Relaxed point defects in PCuN2 (I-42d)

Each is one defect in a periodic cell, named by the atoms that it adds and removes. Nearby atoms may have rearranged, and its site needn't be the most stable one. Unless it was free, the lattice is the bulk crystal's, which may come from another functional.

N in place of one Cu atom (Cu23N49P24, charge +1, atomic moments summing to 0.9 μB), loosely relaxed in r2SCAN:
96
Lattice="4.4607 -4.4607 7.6917 -4.4607 4.4607 7.6917 -4.4607 -8.9215 0" pbc="T T T"
P -4.461 -8.916 0.016
N -3.734 -7.808 0.983
N -0.74 -1.111 0.969
Cu -2.253 -4.45 1.938
P 0.029 -2.208 1.916
P -4.48 -6.71 1.955
N 1.194 -1.524 2.794
N -5.609 -7.421 2.883
N -3.354 -5.956 2.892
N -1.103 -2.947 2.884
P -2.316 -2.305 3.736
Cu -4.464 -4.465 3.825
Cu 0.005 -4.461 3.842
P -2.242 -6.698 3.855
N -0.332 -1.052 4.75
N -1.603 -1.049 4.725
N -1.511 -10.04 4.8
N -2.936 -7.773 4.832
N -5.963 -5.561 4.807
N -1.487 -5.544 4.78
N 1.522 -3.367 4.773
N -2.973 -3.331 4.806
N -3.008 1.176 4.811
P -2.219 -8.892 5.742
Cu -4.441 -6.704 5.717
Cu -4.467 -2.23 5.742
Cu -0.005 -6.686 5.755
P -2.217 -4.457 5.76
P 2.244 -4.47 5.761
P -6.697 -4.449 5.772
P -2.321 0.123 5.827
Cu 0.284 -2.283 6.002
N -1.094 -8.188 6.718
N -7.805 -5.188 6.741
N -3.335 -5.173 6.719
N 1.113 -5.192 6.72
N -5.575 -3.714 6.726
N -1.094 -3.687 6.704
N 3.346 -3.728 6.734
N -3.373 -0.723 6.726
N -1.104 0.736 6.705
N -3.282 -9.633 6.8
Cu -2.188 -11.162 7.685
P -4.449 -8.902 7.703
P 0 -8.938 7.684
Cu -6.682 -6.692 7.692
Cu -2.229 -6.688 7.653
Cu 2.227 -6.684 7.69
P 0.002 -4.459 7.688
P -4.457 -4.449 7.682
Cu -6.701 -2.237 7.71
Cu -2.247 -2.215 7.674
P -4.499 0.007 7.701
N -3.718 -7.782 8.641
N 0.726 -7.806 8.637
N -5.189 -5.565 8.642
N -0.756 -5.567 8.626
N -3.729 -3.324 8.638
N -0.738 -1.103 8.637
N -3.741 1.115 8.634
N -0.73 -10.043 8.659
N 0.731 -3.341 8.651
N -5.216 -1.106 8.662
Cu -2.228 -8.923 9.611
P -4.45 -6.675 9.608
P -0.043 -6.701 9.571
Cu -6.699 -4.461 9.646
Cu -2.242 -4.446 9.595
P -4.469 -2.225 9.615
P -0.008 -2.218 9.611
Cu -2.238 0.011 9.593
Cu 2.236 -4.446 9.653
N 1.074 -5.954 10.531
N -5.54 -7.436 10.572
N -1.13 -7.424 10.563
N -3.34 -5.938 10.569
N -5.581 -2.962 10.571
N -1.123 -2.962 10.56
N -3.348 -1.489 10.569
N 1.094 -1.469 10.569
P -2.224 -11.119 11.508
P -6.677 -6.688 11.499
P -2.239 -6.684 11.532
Cu -4.467 -4.457 11.53
Cu -0.005 -4.445 11.529
P -2.24 -2.234 11.526
Cu -4.464 -8.915 11.551
N -2.967 -7.792 12.504
N -1.49 -5.568 12.488
N -2.971 -3.347 12.49
N -1.494 -1.127 12.496
Cu -4.468 -6.684 13.454
P -2.242 -4.462 13.453
Cu -0.023 -2.205 13.475
N -3.341 -5.208 14.418
N -1.134 -3.721 14.418

Cu in place of one N atom (Cu25N47P24, charge +2), relaxed in r2SCAN:
96
Lattice="4.4607 -4.4607 7.6917 -4.4607 4.4607 7.6917 -4.4607 -8.9215 0" pbc="T T T"
Cu -3.17 -7.814 0.949
N -0.782 -1.183 0.929
P -0.012 -2.256 1.919
P -4.484 -6.574 2.039
Cu -2.248 -4.462 1.954
N -5.597 -7.406 2.911
N -1.21 -7.368 2.856
N -1.125 -2.974 2.886
N 1.101 -1.515 2.894
N -3.412 -5.807 3.043
Cu -4.46 -8.901 3.723
Cu -0.031 -4.468 3.835
P -2.226 -2.22 3.849
P -2.273 -6.638 3.913
P 2.207 -2.274 3.873
Cu -4.484 -4.357 3.967
N -1.515 -10.056 4.817
N -2.985 -7.803 4.823
N -5.96 -5.586 4.791
N 1.446 -3.369 4.813
N -2.958 -3.325 4.837
N -1.477 -1.114 4.801
N -2.972 1.088 4.804
N -1.493 -5.56 4.858
P -6.743 -4.521 5.74
P 2.161 -4.506 5.748
Cu -4.431 -2.223 5.725
P -2.252 -8.932 5.782
Cu -4.467 -6.702 5.803
Cu -0.036 -6.703 5.787
P -2.236 -4.444 5.812
Cu -0.015 -2.237 5.795
P -2.223 -0.017 5.767
N -7.876 -5.362 6.598
N -3.35 -9.683 6.739
N -1.139 -8.189 6.741
N -3.378 -5.187 6.74
N 1.071 -5.222 6.74
N 3.301 -3.791 6.689
N -3.362 -0.734 6.719
N -1.116 0.716 6.731
N -5.674 -3.79 6.785
N -1.135 -3.716 6.776
Cu -6.372 -2.048 7.294
Cu -2.166 -11.192 7.713
P -0.033 -8.901 7.717
Cu -6.676 -6.704 7.662
Cu -2.247 -6.687 7.719
Cu 2.169 -6.726 7.692
P -4.491 -4.495 7.716
P -0.019 -4.467 7.719
Cu -2.267 -2.222 7.712
P -4.462 0.029 7.673
P -0.007 -0.029 7.694
N -5.216 -1.067 8.646
N -3.719 1.121 8.64
N -0.788 -9.989 8.705
N -3.733 -7.835 8.66
N 0.71 -7.804 8.679
N -5.208 -5.633 8.668
N -0.76 -5.576 8.68
N 0.741 -3.361 8.669
N -3.796 -3.348 8.66
N -0.748 -1.133 8.656
Cu -2.272 -8.909 9.65
P -4.47 -6.747 9.636
P -0.02 -6.683 9.64
Cu -2.282 -4.479 9.63
Cu 2.301 -4.462 9.588
P -0.02 -2.251 9.613
P -4.501 -2.204 9.601
Cu -2.239 -0.016 9.604
Cu -6.375 -4.65 10.01
N -5.598 -7.469 10.6
N -1.137 -7.429 10.601
N -3.38 -5.981 10.599
N 1.107 -5.953 10.591
N -1.153 -2.985 10.56
N -3.39 -1.499 10.566
N 1.083 -1.512 10.59
Cu -0.024 -4.47 11.533
P -2.271 -2.245 11.508
Cu -0.029 -0.032 11.535
P -2.266 -6.708 11.555
Cu -4.463 -4.47 11.585
P 2.195 -2.24 11.551
N -3.001 -7.828 12.515
N -1.536 -5.584 12.52
N -3.015 -3.348 12.483
N -1.546 -1.144 12.481
Cu -0.037 -2.322 13.338
P -2.266 -4.436 13.451
Cu -4.485 -6.729 13.612
N -3.375 -5.185 14.433
N -1.141 -3.704 14.41
P -0.046 -0.134 15.276

Cu in place of one N atom (Cu25N47P24, charge -2), loosely relaxed in r2SCAN:
96
Lattice="4.4607 -4.4607 7.6917 -4.4607 4.4607 7.6917 -4.4607 -8.9215 0" pbc="T T T"
N -0.938 -1.221 1.173
Cu -4.719 -8.363 1.594
P -3.694 -6.548 1.564
Cu -2.201 -4.421 1.96
P -0.117 -2.255 1.988
N 1.078 -1.506 2.899
N -3.287 -5.836 3.049
N -1.117 -3.066 3.051
N -1.298 1.171 3.09
Cu -4.542 -4.482 3.818
P 2.186 -2.232 3.839
P -2.209 -6.648 3.929
Cu -0.014 -4.559 3.876
P -2.259 -2.289 3.931
P -2.256 2.077 3.876
Cu -4.416 -8.933 3.975
N 1.416 -3.353 4.747
N -1.522 -10.04 4.802
N -5.94 -5.661 4.775
N -2.948 -7.792 4.854
N -1.465 -5.6 4.935
N -3.008 -3.392 4.885
N -1.569 -1.149 4.887
N -3.095 1.132 4.976
P -6.647 -4.511 5.659
P 2.179 -4.454 5.696
P -2.232 -8.927 5.789
Cu -4.489 -6.73 5.796
Cu 0.058 -6.734 5.762
P -2.245 -4.478 5.832
Cu -4.488 -2.213 5.792
Cu -0.002 -2.2 5.783
P -2.29 -0.007 5.824
N 3.241 -3.638 6.541
N -7.828 -5.147 6.582
N -1.116 -8.182 6.737
N 1.087 -5.186 6.682
N -5.566 -3.751 6.68
N -3.341 -9.655 6.759
N -3.355 -5.225 6.782
N -1.139 -3.722 6.771
N -3.37 -0.762 6.803
N -1.145 0.719 6.768
P 0.067 -8.882 7.633
Cu -6.705 -2.365 7.646
Cu -2.236 -6.718 7.737
Cu 2.291 -6.605 7.672
P -4.491 -4.476 7.693
P 0.009 -4.462 7.681
Cu -2.232 -2.241 7.728
P -4.482 0.009 7.728
P -0.009 0.004 7.705
Cu -2.372 2.332 7.725
Cu -2.11 -11.155 7.793
N -0.522 -10.051 8.594
N 0.792 -7.769 8.608
N 0.729 -3.322 8.611
N -3.741 -7.808 8.667
N -5.241 -5.578 8.656
N -0.71 -5.578 8.655
N -3.776 -3.355 8.66
N -5.203 -1.108 8.671
N -0.727 -1.111 8.671
N -3.766 1.112 8.705
Cu -2.054 -9.165 9.619
P -4.484 -6.696 9.607
P 0.028 -6.716 9.597
Cu -2.229 -4.463 9.58
P -4.489 -2.225 9.619
P 0.018 -2.231 9.612
Cu -2.238 0.019 9.599
Cu 1.936 -4.522 9.677
Cu -6.736 -4.424 9.672
N -1.131 -7.454 10.492
N -3.35 -5.951 10.545
N -1.113 -2.976 10.544
N -3.346 -1.504 10.546
N -5.591 -7.414 10.583
N -5.578 -2.947 10.624
N 1.116 -1.539 10.605
N 1.069 -6.05 10.662
P -2.206 -6.696 11.468
Cu -4.465 -4.467 11.526
P -2.219 -2.224 11.49
Cu 0.006 -0.017 11.478
Cu 0.023 -4.449 11.568
N -2.907 -7.836 12.386
N -1.482 -5.58 12.447
N -2.932 -3.338 12.444
N -1.52 -1.098 12.438
Cu -4.372 -6.627 13.309
P -2.192 -4.44 13.41
Cu -0.094 -2.154 13.586
N -3.333 -5.114 14.307
N -1.112 -3.739 14.418
P -4.19 -8.288 14.932

Cu in place of one N atom (Cu25N47P24, charge -4), loosely relaxed in r2SCAN:
96
Lattice="4.4607 -4.4607 7.6917 -4.4607 4.4607 7.6917 -4.4607 -8.9215 0" pbc="T T T"
N -0.966 -1.203 1.145
Cu -4.912 -8.278 1.406
P -3.867 -6.427 1.506
Cu -2.266 -4.415 1.961
P -0.132 -2.219 1.958
N 1.066 -1.519 2.884
N -3.358 -5.865 3.034
N -1.148 -3.053 3.006
N -1.364 1.135 3.022
Cu -4.407 -8.9 3.834
Cu -0.039 -4.556 3.814
Cu -4.507 -4.43 3.784
P 2.162 -2.24 3.843
P -2.276 2.066 3.831
P -2.245 -6.662 3.877
P -2.268 -2.29 3.921
N -5.883 -5.711 4.666
N 1.349 -3.374 4.684
N -1.562 -10.03 4.768
N -2.977 -7.795 4.81
N -1.478 -5.6 4.863
N -2.996 -3.396 4.879
N -1.582 -1.15 4.87
N -3.1 1.14 4.962
P -6.536 -4.61 5.648
P -2.257 -8.94 5.733
Cu -4.476 -6.747 5.747
Cu 0.05 -6.679 5.744
Cu -0.008 -2.202 5.738
P -2.225 -4.495 5.803
P 2.189 -4.338 5.764
P -2.294 -0.001 5.796
Cu -4.526 -2.189 5.85
N -5.36 -3.883 6.529
N 3.163 -3.514 6.595
N -3.362 -9.653 6.724
N -1.163 -8.132 6.666
N -7.572 -5.287 6.668
N 1.053 -5.169 6.683
N -1.135 0.702 6.745
N -3.258 -5.288 6.791
N -1.142 -3.718 6.751
N -3.372 -0.744 6.788
P -0.014 -8.809 7.604
Cu -2.19 -11.142 7.741
Cu -2.223 -6.754 7.74
Cu 2.281 -6.589 7.653
P -4.428 -4.538 7.666
P -0.011 -4.459 7.683
Cu -2.258 -2.25 7.71
Cu -6.68 -1.984 7.707
P -4.485 0.034 7.709
P -0.011 -0.02 7.693
Cu -2.219 2.17 7.724
P -7.716 -3.949 7.815
N -0.667 -9.891 8.61
N 0.751 -7.715 8.574
N -3.764 -3.378 8.647
N 0.675 -3.322 8.632
N -3.727 -7.865 8.689
N -5.127 -5.641 8.653
N -0.756 -5.554 8.678
N -5.18 -1.105 8.657
N -0.757 -1.12 8.658
N -3.785 1.121 8.695
Cu -2.217 -9.064 9.568
P -4.465 -6.742 9.641
P -0.007 -6.696 9.601
Cu -6.647 -4.516 9.626
Cu -2.257 -4.461 9.639
P -4.485 -2.249 9.605
P -0.016 -2.227 9.623
Cu -2.252 0.039 9.579
Cu 1.86 -4.555 9.692
N -1.135 -7.443 10.522
N -3.356 -1.506 10.529
N -5.597 -7.438 10.599
N -3.354 -6 10.602
N -5.582 -2.951 10.608
N -1.142 -2.953 10.57
N 1.079 -1.533 10.607
N 1.037 -6.054 10.677
P -2.217 -6.734 11.528
Cu -4.504 -4.516 11.516
P -2.238 -2.184 11.522
Cu -0.012 -4.437 11.58
Cu 0.001 -0.01 11.601
N -2.852 -7.908 12.435
N -2.962 -3.324 12.438
N -1.51 -5.576 12.473
N -1.562 -1.061 12.474
P -2.232 -4.422 13.412
Cu -0.108 -1.982 13.613
Cu -4.125 -7.038 13.844
N -3.414 -5.071 14.286
N -1.132 -3.724 14.409

Cu in place of one N atom (Cu25N47P24, charge +1, atomic moments summing to 0.8 μB), relaxed in r2SCAN:
96
Lattice="4.4607 -4.4607 7.6917 -4.4607 4.4607 7.6917 -4.4607 -8.9215 0" pbc="T T T"
Cu -3.192 -7.821 0.936
N -0.787 -1.217 0.911
P -0.019 -2.263 1.913
P -4.43 -6.551 2.035
Cu -2.247 -4.465 1.953
N -5.569 -7.392 2.901
N -1.216 -7.357 2.867
N -1.122 -2.981 2.895
N 1.096 -1.524 2.892
N -3.41 -5.766 3.094
Cu -4.44 -8.887 3.718
Cu -0.027 -4.469 3.842
P -2.276 -6.615 3.923
P 2.204 -2.271 3.874
P -2.218 -2.22 3.855
Cu -4.505 -4.329 3.973
N -1.517 -10.053 4.817
N -2.978 -7.793 4.831
N -5.953 -5.587 4.78
N 1.451 -3.369 4.817
N -1.464 -1.116 4.805
N -2.952 1.078 4.785
N -1.486 -5.553 4.88
N -2.95 -3.312 4.852
P -6.757 -4.545 5.73
Cu -4.445 -2.225 5.72
P -2.249 -8.925 5.783
Cu -4.472 -6.698 5.81
Cu -0.028 -6.701 5.792
P 2.171 -4.509 5.751
P -2.237 -4.434 5.82
Cu -0.006 -2.239 5.8
P -2.216 -0.015 5.76
N -7.892 -5.415 6.534
N -3.343 -9.68 6.743
N -1.138 -8.181 6.741
N -3.383 -5.178 6.744
N 1.069 -5.219 6.736
N 3.314 -3.814 6.688
N -3.358 -0.733 6.713
N -1.113 0.715 6.732
N -5.698 -3.803 6.787
N -1.135 -3.71 6.788
Cu -6.384 -2.05 7.294
Cu -2.146 -11.208 7.72
P -0.039 -8.895 7.726
Cu -6.685 -6.695 7.666
Cu -2.25 -6.682 7.724
Cu 2.165 -6.733 7.692
P -4.509 -4.495 7.714
P -0.013 -4.466 7.72
Cu -2.273 -2.22 7.719
P -4.46 0.024 7.668
P -0.004 -0.027 7.694
N -5.218 -1.069 8.641
N -3.715 1.109 8.642
N -0.786 -9.963 8.722
N -3.737 -7.832 8.663
N 0.714 -7.794 8.679
N -5.216 -5.633 8.671
N -0.756 -5.571 8.684
N 0.742 -3.361 8.671
N -3.813 -3.348 8.659
N -0.743 -1.133 8.655
Cu -2.272 -8.9 9.646
P -4.476 -6.745 9.638
P -0.012 -6.676 9.645
Cu -2.291 -4.481 9.624
Cu 2.323 -4.445 9.585
P -0.015 -2.251 9.615
P -4.515 -2.204 9.602
Cu -2.239 -0.02 9.6
Cu -6.393 -4.638 10.016
N -5.602 -7.466 10.6
N -1.135 -7.412 10.602
N -3.386 -5.981 10.601
N 1.117 -5.949 10.594
N -1.159 -2.986 10.551
N -3.395 -1.502 10.561
N 1.086 -1.518 10.59
Cu -0.03 -4.465 11.539
P -2.277 -2.247 11.503
P 2.215 -2.246 11.536
Cu -0.032 -0.036 11.513
P -2.271 -6.712 11.557
Cu -4.472 -4.469 11.584
N -3.005 -7.835 12.509
N -1.545 -5.585 12.519
N -3.019 -3.352 12.478
N -1.557 -1.146 12.469
Cu -0.071 -2.366 13.316
P -2.274 -4.439 13.452
Cu -4.478 -6.742 13.638
N -3.384 -5.178 14.434
N -1.144 -3.717 14.406
P -0.007 -0.169 15.268

Cu in place of one N atom (Cu25N47P24, charge -1, atomic moments summing to 0.9 μB), loosely relaxed in r2SCAN:
96
Lattice="4.4607 -4.4607 7.6917 -4.4607 4.4607 7.6917 -4.4607 -8.9215 0" pbc="T T T"
N -0.896 -1.197 1.129
Cu -4.701 -8.307 1.638
P -3.722 -6.462 1.566
Cu -2.205 -4.413 1.947
P -0.099 -2.248 1.971
N 1.092 -1.5 2.892
N -1.117 -3.046 3.022
N -3.3 -5.826 3.057
N -1.283 1.165 3.097
Cu -4.536 -4.456 3.838
P 2.199 -2.233 3.838
P -2.212 -6.649 3.925
Cu -0.016 -4.541 3.865
P -2.255 -2.278 3.922
P -2.245 2.087 3.872
Cu -4.407 -8.952 3.988
N -1.506 -10.041 4.806
N -2.949 -7.794 4.846
N -5.933 -5.653 4.769
N 1.426 -3.347 4.753
N -1.465 -5.595 4.921
N -3.001 -3.385 4.872
N -1.559 -1.149 4.883
N -3.077 1.129 4.961
P -6.645 -4.511 5.659
P 2.178 -4.46 5.688
P -2.231 -8.924 5.784
Cu -4.485 -6.726 5.804
Cu 0.054 -6.723 5.755
P -2.242 -4.473 5.825
Cu -4.483 -2.223 5.786
Cu -0.001 -2.202 5.782
P -2.281 -0.012 5.822
N 3.266 -3.653 6.546
N -7.822 -5.198 6.569
N -1.12 -8.164 6.725
N 1.096 -5.183 6.686
N -5.586 -3.746 6.699
N -3.334 -9.658 6.757
N -3.36 -5.218 6.769
N -1.135 -3.719 6.766
N -3.371 -0.761 6.793
N -1.139 0.717 6.766
P 0.048 -8.858 7.629
Cu -6.739 -2.358 7.646
Cu -2.243 -6.702 7.735
Cu 2.295 -6.612 7.679
P -4.489 -4.475 7.692
P 0.008 -4.458 7.679
Cu -2.232 -2.239 7.729
P -4.483 0.006 7.72
P -0.004 -0.001 7.704
Cu -2.334 2.304 7.73
Cu -2.112 -11.159 7.794
N -0.56 -10.012 8.604
N 0.787 -7.759 8.606
N 0.737 -3.328 8.615
N -3.732 -7.812 8.668
N -5.23 -5.584 8.655
N -0.715 -5.573 8.652
N -3.778 -3.353 8.657
N -5.206 -1.106 8.666
N -0.724 -1.115 8.671
N -3.762 1.116 8.69
Cu -2.107 -9.116 9.609
P -4.476 -6.701 9.612
P 0.017 -6.706 9.6
Cu -2.235 -4.465 9.583
P -4.489 -2.224 9.613
P 0.018 -2.236 9.612
Cu -2.24 0.015 9.596
Cu -6.705 -4.451 9.69
Cu 1.966 -4.538 9.67
N -1.133 -7.451 10.502
N -1.115 -2.981 10.544
N -3.354 -1.505 10.549
N -5.585 -7.422 10.587
N -3.355 -5.952 10.559
N -5.599 -2.947 10.6
N 1.124 -1.545 10.601
N 1.072 -6.036 10.653
P -2.213 -6.698 11.478
Cu -4.473 -4.456 11.514
P -2.226 -2.232 11.488
Cu 0.014 -0.024 11.475
Cu 0.017 -4.453 11.568
N -2.919 -7.833 12.408
N -2.944 -3.344 12.447
N -1.521 -1.105 12.439
N -1.489 -5.587 12.459
Cu -4.41 -6.661 13.448
P -2.203 -4.447 13.409
Cu -0.086 -2.208 13.535
N -3.349 -5.135 14.313
N -1.127 -3.741 14.421
P -4.218 -8.43 14.977

Cu in place of one N atom (Cu25N47P24, charge -3, atomic moments summing to 0.7 μB), loosely relaxed in r2SCAN:
96
Lattice="4.4607 -4.4607 7.6917 -4.4607 4.4607 7.6917 -4.4607 -8.9215 0" pbc="T T T"
N -0.949 -1.241 1.188
Cu -4.721 -8.372 1.574
P -3.636 -6.597 1.568
Cu -2.187 -4.412 1.962
P -0.119 -2.262 1.999
N 1.071 -1.522 2.907
N -3.254 -5.826 3.051
N -1.112 -3.075 3.068
N -1.321 1.184 3.083
Cu -4.54 -4.497 3.808
P 2.173 -2.237 3.843
P -2.197 -6.647 3.937
Cu -0.012 -4.58 3.88
P -2.256 -2.296 3.936
P -2.271 2.082 3.879
Cu -4.402 -8.904 3.963
N 1.391 -3.361 4.737
N -1.534 -10.044 4.801
N -5.952 -5.659 4.778
N -2.939 -7.788 4.868
N -3.008 -3.395 4.894
N -1.572 -1.147 4.885
N -1.459 -5.601 4.953
N -3.106 1.135 4.984
P -6.661 -4.505 5.662
P 2.173 -4.445 5.691
P -2.232 -8.935 5.793
Cu -4.498 -6.727 5.788
Cu 0.062 -6.748 5.779
P -2.247 -4.483 5.841
Cu -4.49 -2.21 5.792
Cu -0.005 -2.195 5.782
P -2.293 -0.005 5.821
N 3.22 -3.601 6.486
N -7.844 -5.118 6.587
N -1.11 -8.2 6.743
N 1.083 -5.19 6.681
N -5.554 -3.758 6.664
N -3.348 -9.655 6.761
N -3.354 -5.232 6.793
N -1.14 -3.724 6.778
N -3.366 -0.764 6.803
N -1.153 0.722 6.768
Cu -6.687 -2.349 7.619
P 0.069 -8.909 7.651
Cu -2.227 -6.736 7.738
Cu 2.298 -6.614 7.669
P -4.499 -4.477 7.693
P 0.012 -4.466 7.681
Cu -2.234 -2.242 7.726
P -4.475 0.007 7.735
P -0.016 0.006 7.701
Cu -2.402 2.367 7.732
Cu -2.098 -11.173 7.808
N -0.511 -10.075 8.611
N 0.792 -7.778 8.608
N 0.725 -3.322 8.61
N -3.754 -7.803 8.663
N -5.253 -5.569 8.665
N -0.707 -5.582 8.658
N -3.776 -3.358 8.659
N -5.185 -1.11 8.677
N -0.731 -1.111 8.669
N -3.76 1.108 8.712
Cu -2.049 -9.188 9.604
P -4.495 -6.693 9.605
P 0.034 -6.725 9.595
Cu -2.229 -4.464 9.577
Cu -6.796 -4.365 9.641
P -4.483 -2.228 9.627
P 0.016 -2.23 9.611
Cu -2.236 0.018 9.597
Cu 1.93 -4.518 9.69
N -1.129 -7.46 10.486
N -3.348 -5.952 10.533
N -1.112 -2.981 10.542
N -3.33 -1.507 10.542
N -5.596 -7.412 10.585
N 1.097 -1.529 10.613
N 1.071 -6.059 10.664
N -5.545 -2.941 10.655
P -2.203 -6.699 11.458
Cu -4.462 -4.48 11.53
P -2.214 -2.228 11.493
Cu -0.01 -0.007 11.476
Cu 0.029 -4.456 11.565
N -2.902 -7.841 12.361
N -1.479 -5.581 12.439
N -2.926 -3.341 12.444
N -1.526 -1.102 12.441
Cu -4.326 -6.586 13.271
P -2.185 -4.441 13.411
Cu -0.096 -2.134 13.613
N -3.322 -5.107 14.309
N -1.101 -3.744 14.417
P -4.21 -8.219 14.899

Cu in place of one P atom (Cu25N48P23, charge -4), loosely relaxed in r2SCAN:
96
Lattice="4.4607 -4.4607 7.6917 -4.4607 4.4607 7.6917 -4.4607 -8.9215 0" pbc="T T T"
N -3.462 -7.637 1.121
N -0.992 -1.284 1.118
P -4.314 -6.653 1.938
Cu -2.229 -4.464 1.924
P -0.146 -2.272 1.936
N -5.492 -7.39 2.858
N 1.033 -1.538 2.859
N -3.32 -5.831 3.008
N -1.14 -3.096 3.003
Cu -4.455 -8.923 3.79
P -6.605 -6.698 3.813
P 2.147 -2.228 3.813
P -2.221 -6.646 3.885
Cu -0.031 -4.566 3.858
Cu -4.425 -4.357 3.855
P -2.235 -2.279 3.883
N -1.577 -10.016 4.737
N -5.813 -5.57 4.687
N 1.357 -3.353 4.689
N -2.879 1.092 4.738
N -2.971 -7.777 4.82
N -1.484 -1.147 4.817
N -1.487 -5.581 4.906
N -2.968 -3.341 4.906
P -2.245 -8.932 5.733
P -6.65 -4.589 5.732
P 2.19 -4.338 5.735
P -2.214 0.005 5.733
Cu -4.462 -6.697 5.786
Cu 0.051 -6.704 5.812
P -2.23 -4.463 5.837
Cu -4.511 -2.224 5.812
Cu 0.005 -2.228 5.787
N -7.652 -5.448 6.519
N 3.188 -3.483 6.531
N -3.351 -9.641 6.727
N -1.12 -8.212 6.711
N 1.085 -5.157 6.696
N -5.549 -3.77 6.702
N -3.339 -0.716 6.709
N -1.109 0.713 6.729
N -3.331 -5.215 6.795
N -1.13 -3.712 6.797
Cu -2.227 -11.142 7.691
P 0.004 -8.934 7.68
Cu -2.201 -6.716 7.711
Cu 2.22 -6.716 7.668
Cu -8.912 -4.462 7.678
P -4.485 -4.469 7.707
P 0.025 -4.456 7.707
Cu -6.678 -2.207 7.662
Cu -2.254 -2.207 7.712
P -4.462 0.007 7.68
P 0.002 -0.002 7.693
Cu -2.229 2.219 7.684
N 0.737 -7.798 8.622
N -5.193 -1.125 8.625
N -0.688 -10.01 8.678
N -3.735 -7.81 8.666
N -5.191 -5.581 8.687
N -0.705 -5.571 8.676
N -3.751 -3.352 8.675
N 0.733 -3.342 8.685
N -0.721 -1.112 8.668
N -3.769 1.086 8.675
Cu -6.862 -4.668 9.401
Cu 2.404 -4.259 9.402
Cu -2.213 -8.948 9.563
P -4.482 -6.705 9.638
P 0.035 -6.702 9.625
Cu -2.228 -4.464 9.623
P -4.492 -2.224 9.626
P 0.024 -2.22 9.639
Cu -2.246 0.021 9.563
N -1.123 -7.429 10.535
N -3.335 -1.499 10.537
N -5.604 -7.428 10.583
N -3.352 -5.981 10.588
N 1.095 -6.021 10.644
N -5.553 -2.905 10.643
N -1.106 -2.947 10.587
N 1.145 -1.498 10.586
P -2.221 -6.727 11.53
Cu -4.51 -4.488 11.523
Cu 0.055 -4.437 11.525
P -2.237 -2.199 11.532
Cu 0 -0.001 11.572
N -2.896 -7.862 12.464
N -1.494 -5.575 12.458
N -2.963 -3.35 12.461
N -1.562 -1.062 12.465
P -2.23 -4.465 13.425
Cu -4.25 -6.861 13.644
Cu -0.215 -2.073 13.643
N -3.355 -5.182 14.37
N -1.106 -3.749 14.373

Cu in place of one P atom (Cu25N48P23, charge -3, atomic moments summing to 0.9 μB), loosely relaxed in r2SCAN:
96
Lattice="4.4607 -4.4607 7.6917 -4.4607 4.4607 7.6917 -4.4607 -8.9215 0" pbc="T T T"
N -3.479 -7.622 1.113
N -0.97 -1.259 1.115
Cu -2.224 -4.463 1.939
P -0.134 -2.261 1.942
P -4.331 -6.645 1.957
N -5.505 -7.397 2.86
N 1.053 -1.53 2.861
N -3.327 -5.837 3.015
N -1.127 -3.082 3.005
P -6.618 -6.699 3.815
P 2.164 -2.227 3.817
Cu 0.003 -0.002 3.805
P -2.224 -6.651 3.888
Cu -0.024 -4.553 3.855
Cu -4.43 -4.357 3.864
P -2.232 -2.273 3.886
N -5.829 -5.571 4.692
N 1.393 -3.353 4.717
N -2.894 1.095 4.749
N -1.556 -10.024 4.754
N -2.968 -7.787 4.821
N -1.484 -1.139 4.821
N -1.485 -5.584 4.899
N -2.965 -3.34 4.901
P -2.241 -8.933 5.744
P -6.652 -4.563 5.715
P 2.194 -4.388 5.732
P -2.217 0.007 5.742
Cu -4.463 -6.697 5.786
Cu 0.041 -6.715 5.806
P -2.229 -4.465 5.831
Cu -4.503 -2.221 5.807
Cu 0.004 -2.231 5.79
N -7.683 -5.406 6.504
N 3.23 -3.558 6.556
N -3.347 -9.653 6.735
N -1.119 -8.213 6.72
N 1.089 -5.174 6.699
N -5.558 -3.764 6.7
N -3.34 -0.715 6.716
N -1.112 0.726 6.735
N -3.336 -5.214 6.785
N -1.125 -3.718 6.789
Cu -2.205 -11.159 7.65
P 0.008 -8.934 7.684
Cu -2.207 -6.713 7.711
Cu 2.229 -6.71 7.684
P -4.484 -4.466 7.699
P 0.022 -4.463 7.705
Cu -8.889 -4.439 7.697
Cu -6.677 -2.206 7.658
Cu -2.25 -2.212 7.708
P -4.462 0.011 7.684
P -0.001 -0.001 7.694
Cu -2.257 2.239 7.659
N 0.742 -7.806 8.63
N -5.195 -1.119 8.631
N -0.692 -10.022 8.675
N -3.738 -7.807 8.663
N -5.2 -5.576 8.681
N -0.706 -5.578 8.672
N -3.754 -3.349 8.667
N 0.734 -3.344 8.675
N -0.723 -1.114 8.665
N -3.763 1.099 8.677
Cu -6.828 -4.581 9.457
Cu 2.337 -4.316 9.471
Cu -2.215 -8.943 9.566
P -4.481 -6.699 9.631
P 0.034 -6.704 9.625
Cu -2.229 -4.465 9.614
P -4.493 -2.225 9.621
P 0.019 -2.226 9.632
Cu -2.246 0.016 9.568
N -1.121 -7.43 10.537
N -3.343 -1.501 10.544
N -5.6 -7.426 10.579
N -3.353 -5.973 10.581
N 1.101 -6.014 10.638
N -1.11 -2.955 10.579
N -5.569 -2.922 10.625
N 1.141 -1.502 10.578
P -2.221 -6.717 11.524
Cu -4.496 -4.478 11.528
Cu 0.042 -4.443 11.529
P -2.239 -2.213 11.525
Cu 0.003 -0.003 11.553
N -2.908 -7.847 12.458
N -1.494 -5.575 12.462
N -2.965 -3.352 12.466
N -1.548 -1.081 12.459
P -2.229 -4.466 13.429
Cu -4.316 -6.816 13.579
Cu -0.162 -2.135 13.583
N -3.356 -5.187 14.373
N -1.108 -3.746 14.379
